Relaxed structures: monolayer SnSe2 on NiTe2

The learned potential PET-MAD placed the sheet on the contact. DFT then relaxed the sheet and the contact's outer planes.

The sheet on a slab of the contact (Ni2Se2SnTe4), relaxed in r2SCAN+rVV10:
9
Lattice="3.8162 0 0 -1.9081 3.3049 0 0 0 28.3142" pbc="T T F"
Te 0 2.203 7.06
Ni 1.908 1.102 8.404
Te 0 0 9.698
Te -0.01 2.198 12.544
Ni 1.898 1.097 13.835
Te 1.898 3.3 15.146
Se -0.009 2.2 18.106
Sn 1.899 1.098 19.711
Se 1.899 3.302 21.282

The sheet on a slab of the contact (Ni24Se26Sn13Te48), relaxed in r2SCAN+rVV10:
111
Lattice="-3.8162 13.2197 0 -9.5405 -9.9147 0 0 0 28.2022" pbc="T T F"
Te -6.36 -6.61 7.088
Te -9.222 -3.856 7.088
Te -5.406 -2.754 7.088
Te -1.59 -1.652 7.088
Te -8.268 0 7.088
Te -4.452 1.102 7.088
Te -0.636 2.203 7.088
Te -11.13 2.754 7.088
Te -7.314 3.856 7.088
Te -3.498 4.957 7.088
Te -6.36 7.712 7.088
Te -2.544 8.813 7.088
Ni -7.95 -8.262 8.353
Ni -6.996 -4.407 8.353
Ni -3.18 -3.305 8.353
Ni -9.858 -1.652 8.353
Ni -6.042 -0.551 8.353
Ni -2.226 0.551 8.353
Ni -8.904 2.203 8.353
Ni -5.088 3.305 8.353
Ni -1.272 4.407 8.353
Ni -7.95 6.059 8.353
Ni -4.134 7.161 8.353
Ni -3.18 11.016 8.353
Te -8.586 -6.059 9.594
Te -4.77 -4.957 9.594
Te -7.632 -2.203 9.594
Te -3.816 -1.102 9.594
Te 0 0 9.594
Te -10.495 0.551 9.594
Te -6.678 1.653 9.594
Te -2.862 2.754 9.594
Te -9.54 4.407 9.594
Te -5.724 5.508 9.594
Te -1.908 6.61 9.594
Te -4.77 9.364 9.594
Te -10.169 -7.693 12.224
Te -6.346 -6.59 12.222
Te -5.396 -2.754 12.242
Te -4.464 1.106 12.227
Te -11.125 2.769 12.244
Te -7.329 3.867 12.224
Te -3.507 4.962 12.239
Te -6.354 7.703 12.22
Te -5.395 11.561 12.226
Te -9.213 -3.841 12.279
Te -12.079 -1.106 12.28
Te -8.275 0.009 12.284
Ni -7.936 -8.23 13.463
Ni -6.979 -4.401 13.49
Ni -9.856 -1.646 13.535
Ni -6.041 -0.559 13.495
Ni -2.223 0.555 13.46
Ni -12.704 1.111 13.493
Ni -8.906 2.224 13.494
Ni -5.113 3.308 13.463
Ni -1.282 4.423 13.49
Ni -7.948 6.067 13.458
Ni -4.143 7.156 13.488
Ni -6.978 9.898 13.463
Te -9.519 -9.872 14.696
Te -8.592 -6.032 14.728
Te -3.787 -1.132 14.7
Te -6.685 1.644 14.733
Te -2.9 2.754 14.694
Te -9.534 4.448 14.734
Te -5.752 5.501 14.733
Te -8.558 8.252 14.735
Te -4.751 9.364 14.731
Te -7.615 -2.222 14.767
Te -10.477 0.583 14.766
Te -1.94 6.615 14.763
Se -7.992 -7.154 17.931
Se -9.876 -3.82 17.889
Se -6.092 -3.785 17.892
Se -11.829 -0.503 17.886
Se -7.985 -0.474 17.882
Se -9.91 2.787 17.896
Se -6.04 2.83 17.923
Se -7.989 6.111 17.876
Se -4.147 6.116 17.896
Se -6.118 9.446 17.921
Se -4.177 -0.45 17.98
Se -2.225 2.793 17.99
Se -4.21 12.703 17.988
Sn -7.985 -4.912 19.497
Sn -9.897 -1.598 19.466
Sn -6.098 -1.594 19.517
Sn -11.801 1.69 19.525
Sn -7.982 1.712 19.491
Sn -9.883 4.997 19.494
Sn -6.074 5.03 19.49
Sn -2.252 5.027 19.528
Sn -8.006 8.313 19.487
Sn -4.182 8.321 19.493
Sn -9.884 -8.218 19.602
Sn -2.282 -1.603 19.592
Sn -4.171 1.724 19.593
Se -9.878 -5.975 21.115
Se -6.08 -6.009 21.067
Se -8.008 -2.695 21.065
Se -4.208 -2.716 21.104
Se -9.887 0.585 21.066
Se -6.115 0.605 21.106
Se -11.771 3.888 21.112
Se -7.983 3.908 21.065
Se -4.173 3.948 21.109
Se -6.084 7.221 21.064
Se -2.251 7.235 21.067
Se -4.159 10.491 21.109
Se -2.268 0.604 21.168
